Relaxed structures from a DFT study of the gas-phase reaction MoO2Br2 + HOSiH2OSiH2OH → MoO2(OSiH2OSiH2OH)Br + HBr; second reactant: a molecular model of a pair of neighbouring silanols, surface modeled: silica

They can include metastable forms and fragments. Learned potentials proposed many of the starting structures.

A free molecule (1 Br, 5 H, 1 Mo, 5 O and 2 Si atoms, singlet), relaxed in ωB97X-D3(BJ):
14
pbc="F F F"
Mo -0.298 -1.368 1.328
Br 1.868 -2.354 1.883
O -0.574 0.056 2.148
O -1.306 -2.476 2.042
O -0.938 -1.275 -0.425
Si -1.371 -0.077 -1.468
H -2.82 0.181 -1.35
H -0.983 -0.505 -2.828
O -0.576 1.3 -1.066
Si 0.851 1.631 -0.361
H 0.666 2.543 0.784
H 1.812 2.187 -1.341
O 1.395 0.134 0.137
H 2.274 0.021 0.515

The reactants' complex (2 Br, 6 H, 1 Mo, 5 O and 2 Si atoms, singlet), relaxed in ωB97X-D3(BJ):
16
pbc="F F F"
Mo 1.322 0.349 -1.482
Br 0.132 2.561 -1.675
Br 1.553 -1.853 -0.373
O 1.21 -0.12 -3.066
O 2.87 0.919 -1.333
O -0.979 -0.243 -1.165
H -1.474 0.53 -1.475
Si -1.708 -1.157 0.039
H -1.491 -2.584 -0.232
H -3.141 -0.789 0.011
O -1.091 -0.718 1.483
Si 0.22 0.066 2.052
H -0.227 1.062 3.051
H 1.216 -0.865 2.595
O 0.909 0.951 0.803
H 0.68 1.891 0.768
